Relaxed structures from a DFT study of Ga on Ir's site at the coherent twin boundary on (111) in Ir (Fm-3m)

They can include metastable forms and reference structures, such as a clean host or a free molecule. Learned potentials proposed many of the starting structures, and made any amorphous part.

A guest at one site (GaIr191), relaxed in r2SCAN:
192
Lattice="8.1569 -4.7094 0 0 9.4187 0 0 0 35.5277" pbc="T T T"
Ir 4.078 -2.355 -0.003
Ir 6.8 -2.359 -0.003
Ga 0 0 -0.003
Ir 2.714 0 -0.003
Ir 5.438 0 -0.003
Ir 1.357 2.351 -0.003
Ir 4.078 2.355 -0.003
Ir 6.8 2.359 -0.003
Ir 0 4.709 -0.003
Ir 2.719 4.709 -0.003
Ir 5.443 4.709 -0.003
Ir 1.357 7.068 -0.003
Ir 5.444 -3.143 2.211
Ir 1.362 -0.786 2.223
Ir 4.079 -0.788 2.215
Ir 6.8 -0.783 2.215
Ir 0 1.572 2.223
Ir 2.713 1.566 2.211
Ir 5.435 1.571 2.215
Ir 1.357 3.927 2.215
Ir 4.078 3.921 2.215
Ir 6.795 3.923 2.223
Ir 0 6.286 2.211
Ir 2.722 6.28 2.215
Ir 6.799 -3.925 4.44
Ir 2.722 -1.572 4.448
Ir 5.443 -1.571 4.438
Ir 1.358 0.784 4.44
Ir 4.075 0.781 4.438
Ir 6.796 0.79 4.438
Ir 0 3.143 4.448
Ir 2.714 3.139 4.438
Ir 5.435 3.138 4.448
Ir 1.361 5.499 4.438
Ir 4.082 5.49 4.438
Ir 0 7.851 4.44
Ir 4.075 -2.353 6.641
Ir 0 0 6.646
Ir 5.438 0 6.65
Ir 4.081 2.356 6.641
Ir 0 4.706 6.641
Ir 2.719 4.709 6.65
Ir 6.796 -2.355 6.652
Ir 2.719 0.001 6.652
Ir 1.36 2.354 6.652
Ir 6.798 2.354 6.652
Ir 5.438 4.71 6.652
Ir 1.359 7.063 6.652
Ir 5.438 -3.14 8.876
Ir 1.359 -0.785 8.878
Ir 4.078 -0.785 8.879
Ir 6.798 -0.785 8.879
Ir 0 1.569 8.878
Ir 2.718 1.57 8.876
Ir 5.438 1.57 8.879
Ir 1.359 3.924 8.879
Ir 4.079 3.924 8.879
Ir 6.798 3.925 8.878
Ir 0 6.28 8.876
Ir 2.719 6.28 8.879
Ir 4.079 -2.355 11.106
Ir 6.798 -2.354 11.108
Ir 0 0 11.109
Ir 2.719 -0.001 11.108
Ir 5.438 0 11.106
Ir 1.359 2.355 11.108
Ir 4.078 2.355 11.106
Ir 6.797 2.355 11.108
Ir 0 4.709 11.106
Ir 2.719 4.709 11.106
Ir 5.438 4.709 11.108
Ir 1.36 7.064 11.108
Ir 6.797 -3.924 13.316
Ir 2.719 -1.57 13.317
Ir 5.437 -1.57 13.316
Ir 1.36 0.785 13.316
Ir 4.079 0.785 13.316
Ir 6.798 0.784 13.316
Ir 0 3.14 13.317
Ir 2.719 3.14 13.316
Ir 5.437 3.139 13.317
Ir 1.359 5.494 13.316
Ir 4.078 5.495 13.316
Ir 0 7.849 13.316
Ir 5.438 -3.14 15.54
Ir 1.36 -0.785 15.54
Ir 4.078 -0.785 15.54
Ir 6.798 -0.785 15.54
Ir 0 1.57 15.54
Ir 2.719 1.57 15.54
Ir 5.438 1.57 15.54
Ir 1.359 3.925 15.54
Ir 4.078 3.924 15.54
Ir 6.797 3.924 15.54
Ir 0 6.28 15.54
Ir 2.719 6.279 15.54
Ir 4.078 -2.355 17.76
Ir 6.797 -2.355 17.76
Ir 0 0 17.76
Ir 2.719 0 17.76
Ir 5.438 0 17.76
Ir 1.36 2.355 17.76
Ir 4.078 2.355 17.76
Ir 6.797 2.355 17.76
Ir 0 4.709 17.76
Ir 2.719 4.709 17.76
Ir 5.438 4.709 17.76
Ir 1.36 7.064 17.76
Ir 6.797 -3.924 19.981
Ir 2.719 -1.57 19.981
Ir 5.438 -1.57 19.981
Ir 1.36 0.785 19.981
Ir 4.078 0.785 19.981
Ir 6.798 0.785 19.981
Ir 0 3.139 19.981
Ir 2.719 3.139 19.981
Ir 5.438 3.14 19.981
Ir 1.359 5.494 19.981
Ir 4.078 5.495 19.981
Ir 0 7.849 19.981
Ir 5.437 -3.139 22.204
Ir 1.36 -0.785 22.204
Ir 4.079 -0.785 22.204
Ir 6.798 -0.784 22.204
Ir 0 1.57 22.204
Ir 2.719 1.57 22.204
Ir 5.437 1.57 22.204
Ir 1.359 3.925 22.204
Ir 4.078 3.924 22.204
Ir 6.797 3.924 22.204
Ir 0 6.279 22.204
Ir 2.719 6.279 22.204
Ir 4.078 -2.355 24.414
Ir 6.797 -2.355 24.412
Ir 0 0 24.412
Ir 2.719 0.001 24.412
Ir 5.438 0 24.414
Ir 1.36 2.355 24.412
Ir 4.079 2.355 24.414
Ir 6.798 2.354 24.412
Ir 0 4.709 24.414
Ir 2.719 4.709 24.414
Ir 5.438 4.71 24.412
Ir 1.359 7.063 24.412
Ir 6.798 -3.925 26.643
Ir 2.718 -1.57 26.645
Ir 5.438 -1.57 26.642
Ir 1.359 0.785 26.643
Ir 4.078 0.785 26.642
Ir 6.798 0.785 26.642
Ir 0 3.139 26.645
Ir 2.719 3.139 26.642
Ir 5.438 3.14 26.645
Ir 1.359 5.494 26.642
Ir 4.079 5.495 26.642
Ir 0 7.849 26.643
Ir 4.081 -2.356 28.88
Ir 6.798 -2.354 28.869
Ir 0 0 28.875
Ir 2.719 -0.001 28.869
Ir 5.438 0 28.871
Ir 1.359 2.355 28.869
Ir 4.075 2.353 28.88
Ir 6.796 2.355 28.869
Ir 0 4.713 28.88
Ir 2.719 4.709 28.871
Ir 5.438 4.708 28.869
Ir 1.36 7.064 28.869
Ir 5.435 -3.138 31.073
Ir 1.358 -0.784 31.08
Ir 4.075 -0.781 31.083
Ir 6.796 -0.79 31.083
Ir 0 1.568 31.08
Ir 2.722 1.572 31.073
Ir 5.443 1.571 31.083
Ir 1.361 3.919 31.083
Ir 4.082 3.929 31.083
Ir 6.799 3.925 31.08
Ir 0 6.276 31.073
Ir 2.714 6.28 31.083
Ir 6.795 -3.923 33.298
Ir 2.713 -1.566 33.31
Ir 5.435 -1.571 33.306
Ir 1.362 0.786 33.298
Ir 4.079 0.788 33.306
Ir 6.8 0.783 33.306
Ir 0 3.133 33.31
Ir 2.722 3.138 33.306
Ir 5.444 3.143 33.31
Ir 1.357 5.492 33.306
Ir 4.078 5.498 33.306
Ir 0 7.846 33.298
